Relaxed surfaces of HgPd2Ag (Amm2)

Miller indices refer to the conventional cell with roughly a = 4.7 Å, b = 5.7 Å, c = 10.0 Å. A slab's termination, or an adsorbate's site, needn't be the most stable one. Unless it was free, the lattice is the bulk crystal's, which may come from another functional.

A (100) slab (4 Ag, 4 Hg and 8 Pd atoms), relaxed in RPBE with the first 8 atoms held:
16
Lattice="5.7656 0 0 2.8828 5.2004 0 0 0 21.5537" pbc="T T F"
Hg 2.883 5.178 5.786
Pd 1.429 2.574 6.026
Pd 4.336 2.574 6.026
Pd 5.766 5.175 6.011
Hg 2.883 1.643 8.335
Pd 5.766 1.648 8.335
Ag 4.355 4.204 8.335
Ag 7.176 4.204 8.335
Hg 5.766 0.008 10.685
Pd 4.337 2.594 10.721
Pd 7.194 2.594 10.721
Pd 5.766 5.177 10.732
Pd 5.766 1.633 12.997
Ag 4.338 4.215 13.122
Ag 7.193 4.215 13.122
Hg 2.883 1.634 13.162

A (100) slab with O added as an adsorbate (4 Ag, 4 Hg, 1 O and 8 Pd atoms), relaxed in RPBE with the first 8 atoms held:
17
Lattice="5.7656 0 0 2.8828 5.2004 0 0 0 21.5537" pbc="T T F"
Hg 2.883 1.634 5.893
Ag 4.34 4.215 5.928
Ag 7.191 4.215 5.928
Pd 5.766 1.644 6.038
Hg 5.766 0.02 8.335
Pd 4.338 2.586 8.335
Pd 7.193 2.586 8.335
Pd 5.766 5.176 8.335
Hg 2.883 1.651 10.711
Pd 5.766 1.667 10.712
Ag 4.352 4.219 10.698
Ag 7.179 4.219 10.698
Pd 2.883 0.02 13.082
Hg 5.766 0.044 13.129
Pd 1.483 2.58 13.088
Pd 4.283 2.58 13.088
O 5.766 3.471 14.163

A (100) slab with O added as an adsorbate (4 Ag, 4 Hg, 1 O and 8 Pd atoms), relaxed in RPBE with the first 8 atoms held:
17
Lattice="5.7656 0 0 2.8828 5.2004 0 0 0 21.5537" pbc="T T F"
Hg 2.883 1.634 5.893
Ag 4.34 4.215 5.928
Ag 7.191 4.215 5.928
Pd 5.766 1.644 6.038
Hg 5.766 0.02 8.335
Pd 4.338 2.586 8.335
Pd 7.193 2.586 8.335
Pd 5.766 5.176 8.335
Hg 2.883 1.646 10.687
Ag 4.341 4.221 10.707
Ag 7.19 4.221 10.707
Pd 5.766 1.667 10.753
Pd 5.767 5.172 12.986
Pd 4.361 2.6 13.078
Pd 7.173 2.599 13.079
Hg 5.766 0.208 13.213
O 2.884 3.393 14.207

A (100) slab with O added as an adsorbate (4 Ag, 4 Hg, 1 O and 8 Pd atoms), relaxed in RPBE with the first 8 atoms held:
17
Lattice="5.7656 0 0 2.8828 5.2004 0 0 0 21.5537" pbc="T T F"
Hg 2.883 1.634 5.893
Ag 4.34 4.215 5.928
Ag 7.191 4.215 5.928
Pd 5.766 1.644 6.038
Hg 5.766 0.02 8.335
Pd 4.338 2.586 8.335
Pd 7.193 2.586 8.335
Pd 5.766 5.176 8.335
Hg 2.882 1.644 10.657
Ag 4.359 4.204 10.732
Ag 7.17 4.204 10.732
Pd 5.765 1.63 10.768
Pd 4.365 2.635 13.141
Pd 7.167 2.637 13.142
Pd 5.766 5.148 13.111
Hg 2.883 5.194 13.2
O 2.882 1.697 14.193

A (100) slab with OH added as an adsorbate (4 Ag, 1 H, 4 Hg, 1 O and 8 Pd atoms), relaxed in RPBE with the first 8 atoms held:
18
Lattice="5.7656 0 0 2.8828 5.2004 0 0 0 21.5537" pbc="T T F"
Hg 2.883 5.178 5.786
Pd 1.429 2.574 6.026
Pd 4.336 2.574 6.026
Pd 5.766 5.175 6.011
Hg 2.883 1.643 8.335
Pd 5.766 1.648 8.335
Ag 4.355 4.204 8.335
Ag 7.176 4.204 8.335
Hg 0.015 0.024 10.696
Pd 1.469 2.579 10.695
Pd 5.769 5.181 10.708
Pd 4.408 2.634 10.784
Ag 7.085 4.159 13.031
Hg 2.886 1.636 13.061
Pd 5.716 1.602 13.09
Ag 4.261 4.172 13.231
O 0.613 0.474 14.832
H 5.608 0.181 15.346

A (100) slab with OH added as an adsorbate (4 Ag, 1 H, 4 Hg, 1 O and 8 Pd atoms), relaxed in RPBE with the first 8 atoms held:
18
Lattice="5.7656 0 0 2.8828 5.2004 0 0 0 21.5537" pbc="T T F"
Hg 2.883 1.634 5.893
Ag 4.34 4.215 5.928
Ag 7.191 4.215 5.928
Pd 5.766 1.644 6.038
Hg 5.766 0.02 8.335
Pd 4.338 2.586 8.335
Pd 7.193 2.586 8.335
Pd 5.766 5.176 8.335
Hg 2.883 1.621 10.705
Ag 4.34 4.2 10.709
Ag 7.191 4.2 10.709
Pd 5.766 1.692 10.751
Pd 5.766 5.059 13.006
Pd 1.424 2.476 13.07
Pd 4.343 2.476 13.07
Hg 5.766 0.015 13.159
O 2.884 2.723 14.674
H 2.883 1.907 15.204

A (100) slab with OH added as an adsorbate (4 Ag, 1 H, 4 Hg, 1 O and 8 Pd atoms), relaxed in RPBE with the first 8 atoms held:
18
Lattice="5.7656 0 0 2.8828 5.2004 0 0 0 21.5537" pbc="T T F"
Hg 2.883 5.178 5.786
Pd 1.429 2.574 6.026
Pd 4.336 2.574 6.026
Pd 5.766 5.175 6.011
Hg 2.883 1.643 8.335
Pd 5.766 1.648 8.335
Ag 4.355 4.204 8.335
Ag 7.176 4.204 8.335
Hg 5.759 0.021 10.695
Pd 4.313 2.584 10.695
Pd 5.765 5.175 10.709
Pd 7.14 2.631 10.778
Ag 4.465 4.155 13.048
Hg 2.902 1.637 13.053
Pd 5.819 1.608 13.08
Ag 7.275 4.181 13.222
O 5.497 0.312 14.808
H 4.822 0.721 15.375

A (100) slab with OH added as an adsorbate (4 Ag, 1 H, 4 Hg, 1 O and 8 Pd atoms), relaxed in RPBE with the first 8 atoms held:
18
Lattice="5.7656 0 0 2.8828 5.2004 0 0 0 21.5537" pbc="T T F"
Hg 2.883 1.634 5.893
Ag 4.34 4.215 5.928
Ag 7.191 4.215 5.928
Pd 5.766 1.644 6.038
Hg 5.766 0.02 8.335
Pd 4.338 2.586 8.335
Pd 7.193 2.586 8.335
Pd 5.766 5.176 8.335
Hg 2.883 1.618 10.716
Pd 5.766 1.635 10.71
Ag 4.358 4.214 10.726
Ag 7.173 4.214 10.726
Pd 1.437 2.584 13.015
Pd 4.329 2.584 13.015
Hg 5.766 0.001 13.224
Pd 5.766 5.185 13.157
O 5.766 5.116 15.178
H 2.883 0.83 15.516
